Relaxed structures: amorphous Si79Na21 oxide

A learned potential made each cell by melting and quenching, and DFT then relaxed it at 0 K.

A cell of the glass, with its volume free (Na8O64Si30), relaxed in r2SCAN+rVV10:
102
Lattice="11.2575 0 0 0 11.2575 0 0 0 11.2575" pbc="T T T"
O 4.275 2.962 0.055
O 8.385 6.086 0.06
O 11.02 8.417 0.11
O 4.125 9.54 0.117
Si 11.251 10.035 0.125
Si 0.819 7.159 0.158
O 1.581 10.327 0.186
Si 4.952 10.918 0.527
O 6.534 4.446 0.685
O 9.23 3.676 0.786
Si 2.672 9.177 0.802
O 6.553 7.819 0.88
Si 8.127 4.762 1.025
O 6.435 10.489 1.113
Na 8.905 1.542 1.182
O 10.417 10.628 1.398
O 4.072 0.499 1.529
O 1.195 2.513 1.534
O 0.762 6.258 1.492
Si 6.866 9.109 1.815
Na 3.581 2.666 2.125
O 8.438 9.111 2.193
O 2.526 9.004 2.338
O 8.016 5.293 2.586
Si 9.686 9.979 2.718
Si 0.637 2.793 2.979
Si 1.18 5.804 2.995
O 5.966 9.037 3.146
O 5.392 5.295 3.189
O 2.796 5.655 3.161
O 0.514 4.382 3.301
O 10.432 2.16 3.38
Na 3.373 10.656 3.477
O 10.705 9.1 3.584
O 9.162 11.218 3.613
Si 6.93 5.445 3.746
Si 4.13 5.874 4.032
O 1.721 2.187 4.123
O 0.605 6.821 4.078
O 7.013 6.946 4.426
O 4.42 7.421 4.442
Si 9.916 1.102 4.515
Si 5.886 8.124 4.471
Si 11.171 8.092 4.742
O 7.113 4.337 4.916
O 0.015 0.527 5.235
O 4.142 5.025 5.435
Si 1.342 1.424 5.513
O 9.002 1.703 5.645
O 9.913 7.639 5.64
O 6.009 9.119 5.706
O 0.979 8.761 5.775
O 2.505 0.335 5.851
O 7.421 0.02 6.318
Si 7.637 4.41 6.447
O 8.99 5.308 6.399
O 2.527 6.713 6.38
O 1.031 2.478 6.728
Si 3.478 5.485 6.835
Si 9.221 6.833 6.842
Si 6.192 10.34 6.76
O 4.799 11.133 6.828
Si 1.946 8.134 6.903
Si 8.105 1.389 7.071
O 7.747 3.005 7.159
Si 3.232 10.951 7.204
O 7.896 7.638 7.311
O 3.027 9.285 7.268
O 6.638 5.287 7.38
O 2.899 4.112 7.478
O 0.544 4.994 7.815
Si 1.395 3.593 7.909
O 9.436 1.021 8.124
O 4.374 6.113 8.053
O 10.055 6.831 8.234
O 6.436 9.551 8.202
O 6.877 1.149 8.339
O 1.221 7.654 8.282
O 9.106 9.757 8.29
O 2.753 0.406 8.513
Na 0.605 0.944 8.547
Si 7.845 8.765 8.458
Si 0.274 6.366 8.629
Si 5.746 5.474 8.689
Na 3.895 2.351 8.973
Si 9.326 11.069 9.202
O 1.329 2.923 9.335
Na 4.316 8.423 9.336
O 5.595 4.064 9.43
O 6.148 6.594 9.798
Si 6.797 0.915 9.903
O 7.966 8.318 9.997
O 10.711 10.854 10.056
O 0.441 6.109 10.224
O 8.171 0.081 10.316
O 5.377 0.225 10.294
O 6.865 2.234 10.832
Si 7.277 7.143 10.858
Si 5.732 3.431 10.972
Na 2.389 1.434 11.201
Na 0.108 3.849 11.203
O 2.29 7.801 11.183

A cell of the glass, with its volume free (Na8O64Si30), relaxed in r2SCAN+rVV10:
102
Lattice="11.2621 0 0 0 11.2621 0 0 0 11.2621" pbc="T T T"
O 0.489 5.531 0.434
O 3.187 1.318 0.456
Si 3.74 2.843 0.458
O 3.976 6.955 0.495
Na 0.607 0.494 0.662
O 9.722 1.124 0.804
O 2.516 3.803 0.934
O 4.83 10.543 0.915
O 10.033 7.266 1.051
Si 8.891 8.412 1.091
O 7.154 0.339 1.173
O 1.276 7.984 1.316
O 4.988 2.988 1.464
Si 0.241 6.758 1.481
Si 8.449 1.277 1.675
O 7.899 2.823 1.825
O 7.605 7.713 1.77
O 9.499 9.658 1.947
Si 5.937 10.979 2.034
Si 3.931 7.002 2.111
O 1.943 10.584 2.148
Si 1.908 9.049 2.412
O 5.389 6.541 2.605
O 3.462 8.462 2.642
O 2.896 5.921 2.742
O 7.694 5.294 2.878
Si 6.953 6.723 2.868
O 5.276 0.863 3.009
Si 5.056 2.478 2.994
O 0.29 6.14 2.981
O 8.625 0.626 3.192
Si 7.658 3.7 3.162
O 6.318 9.836 3.17
Si 9.458 10.509 3.351
O 3.615 2.672 3.643
O 6.195 3.298 3.769
Si 1.664 5.77 3.787
O 1.042 8.697 3.76
Na 3.302 11.14 3.837
O 10.862 10.907 4.016
O 1.326 1.564 4.057
O 8.796 3.294 4.201
O 1.526 4.219 4.185
O 7.097 7.507 4.291
Si 7.129 9.13 4.421
O 8.692 9.55 4.404
Si 2.255 2.83 4.458
Si 0.26 0.745 4.977
O 1.872 6.69 5.112
Si 1.33 8.258 5.288
O 10.446 1.748 5.618
Si 9.228 2.825 5.672
O 2.604 9.249 5.769
O 6.658 9.457 5.925
O 2.626 2.63 6.001
O 1.067 0.048 6.208
O 9.77 4.214 6.302
O 0.177 8.33 6.366
O 8.001 2.178 6.477
Na 9.468 7.183 6.6
Si 2.327 10.466 6.822
O 3.641 0.134 6.974
O 1.065 4.436 7.102
Si 2.237 3.351 7.374
Si 6.998 9.747 7.493
O 5.814 1.323 7.634
Si 10.745 4.479 7.579
O 7.954 11.06 7.681
Si 7.451 1.421 7.82
O 3.589 4.123 7.844
Na 1.262 6.813 7.959
Si 4.795 0.183 8.133
O 5.553 10.007 8.149
O 10.466 5.903 8.159
Na 10.913 10.029 8.154
O 7.71 8.505 8.287
O 1.978 9.965 8.289
O 1.727 2.288 8.475
O 10.508 3.185 8.543
O 7.881 2.019 9.194
Si 0.288 2.167 9.305
Si 3.748 4.587 9.375
O 11.112 0.677 9.497
O 4.721 5.856 9.489
O 3.326 8.056 9.465
O 4.326 0.346 9.668
O 0.651 8.364 9.747
Si 2.046 9.079 9.672
Si 7.494 7.826 9.824
Na 8.185 4.112 9.869
O 2.228 4.986 9.874
O 8.038 6.367 9.92
Na 10.286 6.866 10.047
Na 8.959 0.302 10.174
O 5.922 8.055 10.244
O 4.266 3.351 10.279
Si 4.506 7.278 10.259
O 0.573 3.015 10.712
O 8.43 8.834 10.837
O 2.53 10.128 10.835
Si 1.402 4.33 11.134
Si 3.738 11.162 11.118
